Relaxed structures: Fm-3m YN(100) on Fm-3m SnTe(100)

8 cells of YN(100) on 5 of SnTe(100), with [010] along [01-3]; the film is strained by +2.5% and +2.5% in the plane and −0.9% along its normal. The learned potential PET-MAD placed the film on the substrate, for up to three pairs of terminations. DFT then relaxed up to 6 Å on each side of the interface, with the rest of the substrate held and the rest of the film rigid, and the same atoms of each slab alone.

The interface (80 N, 35 Sn, 35 Te and 80 Y atoms), relaxed in r2SCAN+rVV10:
230
Lattice="4.4811 8.9622 0 -8.9622 4.4811 0 0 0 57.6" pbc="T T F"
Te -2.251 2.232 6.947
Te -6.732 6.713 6.947
Te -2.25 6.714 6.947
Te 2.231 6.714 6.947
Te -2.251 11.195 6.947
Sn 0 0.02 7.051
Sn -4.481 4.501 7.051
Sn 0 4.501 7.051
Sn -4.481 8.982 7.051
Sn 0 8.982 7.051
Sn -2.249 2.244 9.968
Te -4.497 4.472 10.034
Te -0.016 4.472 10.034
Sn -6.73 6.725 9.968
Sn -2.249 6.725 9.968
Sn 2.232 6.725 9.968
Te -4.497 8.953 10.034
Te -0.016 8.953 10.034
Te 4.465 8.953 10.034
Sn -2.249 11.206 9.968
Sn 0 0 13.268
Te -2.24 2.24 13.268
Sn -4.481 4.481 13.268
Sn 0 4.481 13.268
Te -6.722 6.722 13.268
Te -2.24 6.722 13.268
Te 2.24 6.722 13.268
Sn -4.481 8.962 13.268
Sn 0 8.962 13.268
Te -2.24 11.203 13.268
Te 0 0 16.436
Sn -2.24 2.24 16.436
Te -4.481 4.481 16.436
Te 0 4.481 16.436
Sn -6.722 6.722 16.436
Sn -2.24 6.722 16.436
Sn 2.24 6.722 16.436
Te -4.481 8.962 16.436
Te 0 8.962 16.436
Sn -2.24 11.203 16.436
Sn 0 0 19.605
Te -2.24 2.24 19.605
Sn -4.481 4.481 19.605
Sn 0 4.481 19.605
Te -6.722 6.722 19.605
Te -2.24 6.722 19.605
Te 2.24 6.722 19.605
Sn -4.481 8.962 19.605
Sn 0 8.962 19.605
Te -2.24 11.203 19.605
Sn -2.362 2.23 22.732
Sn -2.148 11.198 22.729
Te -4.488 4.47 22.764
Sn -2.253 6.718 22.847
Te -0.016 8.959 22.761
Te 4.468 8.952 22.806
Te -0.008 4.493 22.871
Sn -6.7 6.629 22.857
Sn 2.189 6.794 22.855
Te -4.501 8.932 22.869
Te -2.197 2.281 25.833
Sn -0.11 4.632 25.799
Sn -4.429 8.775 25.798
Sn 4.444 8.948 25.772
Te -2.33 11.121 25.834
Te -6.782 6.639 25.941
Te 2.262 6.76 25.943
Te -2.26 6.709 25.997
Sn -4.818 4.195 26.592
Sn 0.258 9.204 26.581
N -5.081 3.964 28.82
N 0.494 9.431 28.811
Y -2.686 2.816 28.939
Y -1.896 10.577 28.939
Y 0.572 3.885 29.037
Y -7.398 5.06 28.965
Y -3.983 6.303 28.978
Y -0.597 7.089 28.976
Y 2.819 8.331 28.964
Y -5.155 9.506 29.036
N -0.582 1.615 29.098
N -1.64 4.938 29.106
N 1.559 6.074 29.141
N -6.145 7.319 29.143
N -2.947 8.455 29.105
N -4 11.776 29.099
N -2.881 2.756 31.31
Y -5.084 3.893 31.31
N -7.307 5.006 31.339
N -3.959 6.125 31.336
N -0.624 7.269 31.336
N 2.723 8.386 31.338
Y 0.501 9.499 31.31
N -1.701 10.635 31.31
Y -0.613 1.648 31.38
N 0.513 3.865 31.393
Y -1.738 5.011 31.375
Y 1.634 6.145 31.397
Y -6.216 7.247 31.398
Y -2.844 8.382 31.375
N -5.096 9.528 31.393
Y -3.969 11.743 31.38
N -0.611 1.655 33.78
Y -2.851 2.775 33.78
N -5.092 3.895 33.78
Y 0.509 3.895 33.78
Y -7.332 5.016 33.78
N -1.731 5.016 33.78
Y -3.972 6.136 33.78
N 1.63 6.136 33.78
N -6.212 7.256 33.78
Y -0.611 7.256 33.78
N -2.851 8.377 33.78
Y 2.75 8.377 33.78
Y -5.092 9.497 33.78
N 0.509 9.497 33.78
Y -1.731 10.617 33.78
N -3.972 11.737 33.78
Y -0.611 1.655 36.201
N -2.851 2.775 36.201
Y -5.092 3.895 36.201
N 0.509 3.895 36.201
N -7.332 5.016 36.201
Y -1.731 5.016 36.201
N -3.972 6.136 36.201
Y 1.63 6.136 36.201
Y -6.212 7.256 36.201
N -0.611 7.256 36.201
Y -2.851 8.377 36.201
N 2.75 8.377 36.201
N -5.092 9.497 36.201
Y 0.509 9.497 36.201
N -1.731 10.617 36.201
Y -3.972 11.737 36.201
N -0.611 1.655 38.622
Y -2.851 2.775 38.622
N -5.092 3.895 38.622
Y 0.509 3.895 38.622
Y -7.332 5.016 38.622
N -1.731 5.016 38.622
Y -3.972 6.136 38.622
N 1.63 6.136 38.622
N -6.212 7.256 38.622
Y -0.611 7.256 38.622
N -2.851 8.377 38.622
Y 2.75 8.377 38.622
Y -5.092 9.497 38.622
N 0.509 9.497 38.622
Y -1.731 10.617 38.622
N -3.972 11.737 38.622
Y -0.611 1.655 41.043
N -2.851 2.775 41.043
Y -5.092 3.895 41.043
N 0.509 3.895 41.043
N -7.332 5.016 41.043
Y -1.731 5.016 41.043
N -3.972 6.136 41.043
Y 1.63 6.136 41.043
Y -6.212 7.256 41.043
N -0.611 7.256 41.043
Y -2.851 8.377 41.043
N 2.75 8.377 41.043
N -5.092 9.497 41.043
Y 0.509 9.497 41.043
N -1.731 10.617 41.043
Y -3.972 11.737 41.043
N -0.611 1.655 43.464
Y -2.851 2.775 43.464
N -5.092 3.895 43.464
Y 0.509 3.895 43.464
Y -7.332 5.016 43.464
N -1.731 5.016 43.464
Y -3.972 6.136 43.464
N 1.63 6.136 43.464
N -6.212 7.256 43.464
Y -0.611 7.256 43.464
N -2.851 8.377 43.464
Y 2.75 8.377 43.464
Y -5.092 9.497 43.464
N 0.509 9.497 43.464
Y -1.731 10.617 43.464
N -3.972 11.737 43.464
Y -0.611 1.655 45.885
N -2.851 2.775 45.885
Y -5.092 3.895 45.885
N 0.509 3.895 45.885
N -7.332 5.016 45.885
Y -1.731 5.016 45.885
N -3.972 6.136 45.885
Y 1.63 6.136 45.885
Y -6.212 7.256 45.885
N -0.611 7.256 45.885
Y -2.851 8.377 45.885
N 2.75 8.377 45.885
N -5.092 9.497 45.885
Y 0.509 9.497 45.885
N -1.731 10.617 45.885
Y -3.972 11.737 45.885
N -0.615 1.653 48.329
Y -2.848 2.776 48.312
N -5.096 3.894 48.329
Y 0.513 3.896 48.312
Y -7.329 5.016 48.312
N -1.736 5.014 48.329
Y -3.968 6.137 48.312
N 1.625 6.134 48.329
N -6.217 7.254 48.329
Y -0.607 7.257 48.312
N -2.856 8.374 48.329
Y 2.754 8.377 48.312
Y -5.088 9.497 48.312
N 0.505 9.495 48.329
Y -1.727 10.618 48.312
N -3.976 11.735 48.329
N -2.856 2.771 50.63
N 0.505 3.891 50.63
N -7.337 5.011 50.63
N -3.976 6.131 50.63
N -0.615 7.252 50.63
N 2.745 8.372 50.63
N -5.096 9.492 50.63
N -1.736 10.613 50.63
Y -0.61 1.652 50.655
Y -5.091 3.892 50.655
Y -1.731 5.012 50.655
Y 1.63 6.133 50.655
Y -6.212 7.253 50.655
Y -2.851 8.373 50.655
Y 0.51 9.493 50.655
Y -3.971 11.734 50.655

The strained slab of Fm-3m YN(100) alone (80 N and 80 Y atoms), relaxed in r2SCAN+rVV10:
160
Lattice="4.4811 8.9622 0 -8.9622 4.4811 0 0 0 35.84" pbc="T T F"
N -0.618 1.654 7.14
Y -2.85 2.773 7.104
N -5.099 3.896 7.14
Y 0.51 3.894 7.104
Y -7.332 5.013 7.104
N -1.738 5.014 7.14
Y -3.971 6.133 7.104
N 1.622 6.136 7.141
N -6.219 7.256 7.141
Y -0.61 7.255 7.104
N -2.859 8.377 7.14
Y 2.751 8.374 7.104
Y -5.09 9.494 7.104
N 0.502 9.496 7.141
Y -1.73 10.615 7.104
N -3.978 11.737 7.14
Y -0.611 1.653 9.449
N -2.853 2.774 9.43
Y -5.092 3.893 9.449
N 0.507 3.895 9.43
N -7.335 5.015 9.43
Y -1.732 5.014 9.449
N -3.974 6.135 9.43
Y 1.629 6.134 9.449
Y -6.213 7.254 9.449
N -0.613 7.256 9.43
Y -2.851 8.375 9.449
N 2.748 8.376 9.43
N -5.094 9.496 9.43
Y 0.509 9.495 9.45
N -1.733 10.616 9.43
Y -3.972 11.736 9.449
N -0.612 1.654 11.868
Y -2.853 2.775 11.868
N -5.093 3.895 11.868
Y 0.508 3.895 11.868
Y -7.334 5.015 11.868
N -1.732 5.015 11.868
Y -3.973 6.135 11.868
N 1.629 6.135 11.868
N -6.213 7.256 11.868
Y -0.612 7.256 11.868
N -2.853 8.376 11.868
Y 2.749 8.376 11.868
Y -5.093 9.496 11.868
N 0.508 9.496 11.868
Y -1.732 10.616 11.868
N -3.973 11.737 11.868
Y -0.612 1.654 14.289
N -2.853 2.775 14.289
Y -5.093 3.895 14.289
N 0.508 3.895 14.289
N -7.334 5.015 14.289
Y -1.732 5.015 14.289
N -3.973 6.135 14.289
Y 1.629 6.135 14.289
Y -6.213 7.256 14.289
N -0.612 7.256 14.289
Y -2.853 8.376 14.289
N 2.749 8.376 14.289
N -5.093 9.496 14.289
Y 0.508 9.496 14.289
N -1.732 10.616 14.289
Y -3.973 11.737 14.289
N -0.612 1.654 16.71
Y -2.853 2.775 16.71
N -5.093 3.895 16.71
Y 0.508 3.895 16.71
Y -7.334 5.015 16.71
N -1.732 5.015 16.71
Y -3.973 6.135 16.71
N 1.629 6.135 16.71
N -6.213 7.256 16.71
Y -0.612 7.256 16.71
N -2.853 8.376 16.71
Y 2.749 8.376 16.71
Y -5.093 9.496 16.71
N 0.508 9.496 16.71
Y -1.732 10.616 16.71
N -3.973 11.737 16.71
Y -0.612 1.654 19.131
N -2.853 2.775 19.131
Y -5.093 3.895 19.131
N 0.508 3.895 19.131
N -7.334 5.015 19.131
Y -1.732 5.015 19.131
N -3.973 6.135 19.131
Y 1.629 6.135 19.131
Y -6.213 7.256 19.131
N -0.612 7.256 19.131
Y -2.853 8.376 19.131
N 2.749 8.376 19.131
N -5.093 9.496 19.131
Y 0.508 9.496 19.131
N -1.732 10.616 19.131
Y -3.973 11.737 19.131
N -0.612 1.654 21.552
Y -2.853 2.775 21.552
N -5.093 3.895 21.552
Y 0.508 3.895 21.552
Y -7.334 5.015 21.552
N -1.732 5.015 21.552
Y -3.973 6.135 21.552
N 1.629 6.135 21.552
N -6.213 7.256 21.552
Y -0.612 7.256 21.552
N -2.853 8.376 21.552
Y 2.749 8.376 21.552
Y -5.093 9.496 21.552
N 0.508 9.496 21.552
Y -1.732 10.616 21.552
N -3.973 11.737 21.552
Y -0.612 1.654 23.973
N -2.853 2.775 23.973
Y -5.093 3.895 23.973
N 0.508 3.895 23.973
N -7.334 5.015 23.973
Y -1.732 5.015 23.973
N -3.973 6.135 23.973
Y 1.629 6.135 23.973
Y -6.213 7.256 23.973
N -0.612 7.256 23.973
Y -2.853 8.376 23.973
N 2.749 8.376 23.973
N -5.093 9.496 23.973
Y 0.508 9.496 23.973
N -1.732 10.616 23.973
Y -3.973 11.737 23.973
N -0.617 1.652 26.417
Y -2.849 2.775 26.4
N -5.098 3.893 26.417
Y 0.512 3.895 26.4
Y -7.33 5.016 26.4
N -1.737 5.013 26.417
Y -3.969 6.136 26.4
N 1.624 6.133 26.417
N -6.218 7.254 26.417
Y -0.608 7.256 26.4
N -2.857 8.374 26.417
Y 2.752 8.376 26.4
Y -5.089 9.497 26.4
N 0.504 9.494 26.417
Y -1.729 10.617 26.4
N -3.977 11.735 26.417
Y -0.612 1.651 28.743
N -2.857 2.77 28.718
Y -5.093 3.891 28.743
N 0.503 3.89 28.718
N -7.338 5.011 28.718
Y -1.732 5.012 28.743
N -3.977 6.131 28.718
Y 1.629 6.132 28.743
Y -6.213 7.252 28.743
N -0.617 7.251 28.718
Y -2.852 8.373 28.743
N 2.744 8.371 28.718
N -5.098 9.492 28.718
Y 0.509 9.493 28.743
N -1.737 10.612 28.718
Y -3.972 11.733 28.743
